Relaxed structures: C2/m AlNbO4(001) on Pnma MoO3(100)

2 cells of AlNbO4(001) on 3 of MoO3(100), with [010] along [010]; the film is strained by −1.8% and −3.3% in the plane and +2.0% along its normal. The learned potential PET-MAD placed the film on the substrate, for up to three pairs of terminations. DFT then relaxed up to 6 Å on each side of the interface, with the rest of the substrate held and the rest of the film rigid, and the same atoms of each slab alone.

The strained slab of C2/m AlNbO4(001) alone (12 Al, 12 Nb and 48 O atoms), relaxed in r2SCAN+rVV10:
72
Lattice="3.6869 0 0 0 11.7044 0 0 0 30.72" pbc="T T F"
O 0.92 3.79 6.674
O 2.764 9.643 6.674
O 0.921 0.073 6.897
O 2.764 5.925 6.897
O 2.764 1.609 7.003
O 0.921 7.461 7.003
Al 0.921 5.529 7.128
Al 2.764 11.382 7.128
Nb 0.92 2.118 7.436
Nb 2.764 7.97 7.436
O 0.921 5.419 8.93
O 2.764 11.271 8.93
O 0.92 2.288 9.229
O 2.764 8.14 9.229
Nb 0.921 5.601 10.711
Nb 2.764 11.453 10.711
O 0.921 0.256 10.962
O 2.764 6.109 10.962
Al 0.921 2.143 11.081
Al 2.764 7.995 11.081
O 2.764 1.827 11.311
O 0.92 7.679 11.311
O 0.921 3.896 11.397
O 2.765 9.749 11.397
O 0.922 5.779 13.05
O 2.765 11.631 13.05
O 0.921 2.016 13.118
O 2.764 7.868 13.118
Al 2.765 1.691 13.333
Al 0.921 7.543 13.333
O 2.765 3.587 13.496
O 0.921 9.44 13.496
Nb 0.922 4.09 13.762
Nb 2.765 9.943 13.762
O 2.763 1.513 15.172
O 0.919 7.365 15.172
O 0.921 4.242 15.552
O 2.765 10.094 15.552
Nb 2.764 1.666 16.962
Nb 0.921 7.519 16.962
O 0.92 2.165 17.229
O 2.764 8.017 17.229
Al 0.92 4.066 17.392
Al 2.763 9.918 17.392
O 2.764 3.737 17.605
O 0.921 9.589 17.605
O 0.921 5.83 17.673
O 2.764 11.682 17.673
O 2.765 1.857 19.334
O 0.922 7.709 19.334
O 0.921 3.928 19.406
O 2.764 9.78 19.406
Al 2.765 3.614 19.634
Al 0.921 9.466 19.634
O 2.764 5.503 19.758
O 0.921 11.355 19.758
Nb 2.764 0.157 20.012
Nb 0.92 6.009 20.012
O 2.762 3.467 21.493
O 0.918 9.319 21.493
O 2.762 0.333 21.794
O 0.919 6.185 21.794
Nb 2.761 3.637 23.285
Nb 0.918 9.489 23.285
Al 2.762 0.227 23.59
Al 0.918 6.079 23.59
O 0.919 4.143 23.727
O 2.762 9.995 23.727
O 2.763 5.683 23.826
O 0.919 11.535 23.826
O 2.761 1.964 24.043
O 0.918 7.816 24.043
